FrCdAs (P-6m2)

This crystal was modelled from FrZnAs (P-6m2; itself a constructed crystal) by replacing Zn by Cd.

The geometry is from r2SCAN (our DFT code, 500 eV cutoff) under symmetry constraints. Values from PBEsol (our DFT code), the machine-learned potential PET-MAD-S 1.6 and r2SCAN-L (VASP) follow a separate relaxation.

Computing times, on virtual CPUs of a shared AMD EPYC server
Method | k-points | One run
r2SCAN (our DFT code) | 10×10×7 | 44 s on 1 CPU
r2SCAN (VASP) | 10×10×7 | not given
PBEsol (our DFT code) | 10×10×7 | 34 s on 1 CPU
r2SCAN+SOC (our DFT code) | 10×10×7 | 1.8 min on 1 CPU
r2SCAN-L (VASP) | 10×10×7 | not given
HSE06 (our DFT code) | 10×10×7 | 44 s on 8 CPUs
PET-MAD-S 1.6 | n/a | 1 s on 1 CPU
One run is the wall time to compute the 3-atom cell from scratch, at fixed geometry with those k-points, plus any analysis of its bands, orbitals and charges, which differs between methods.

r2SCAN-L is an orbital-free form of r2SCAN, which takes the density's Laplacian in place of the kinetic energy density. The density of states is a broadened average over interpolated bands, and can be 20% or more from the value at the Fermi level itself.

The crystal is hexagonal (P-6m2). Its primitive cell in POSCAR format:
FrCdAs
1.0
4.5821 0 0
-2.2911 3.9682 0
0 0 5.9954
Cd As Fr
1 1 1
Direct
0.3333 0.6667 0.5
0.6667 0.3333 0.5
0 0 0

Property | Method and value
Formation energy (eV/atom) | r2SCAN gives −0.485, PBEsol gives −0.329, PET-MAD-S 1.6 gives −0.478, r2SCAN-L gives −0.452
Volume per atom (Å³) | r2SCAN gives 36.34, PBEsol gives 34.91, PET-MAD-S 1.6 gives 36.34, r2SCAN-L gives 36.50
Bulk modulus (GPa) | r2SCAN gives 27, PBEsol gives 28, PET-MAD-S 1.6 gives 27
Density of states within 0.4 eV of E_F (states/eV per atom) | r2SCAN gives 0.08, PBEsol gives 0.11, r2SCAN-L gives 0.13
Shear modulus (GPa) | r2SCAN gives 16, PBEsol gives 16, PET-MAD-S 1.6 gives 14
Debye temperature from elasticity (K) | r2SCAN gives 160, PBEsol gives 157, PET-MAD-S 1.6 gives 149

It has no band gap in r2SCAN, and the states at the Fermi level are mainly As p.

At 0 K, PBEsol finds no imaginary vibration at the zone centre, though PET-MAD-S 1.6 finds a vibration that is very soft or unstable.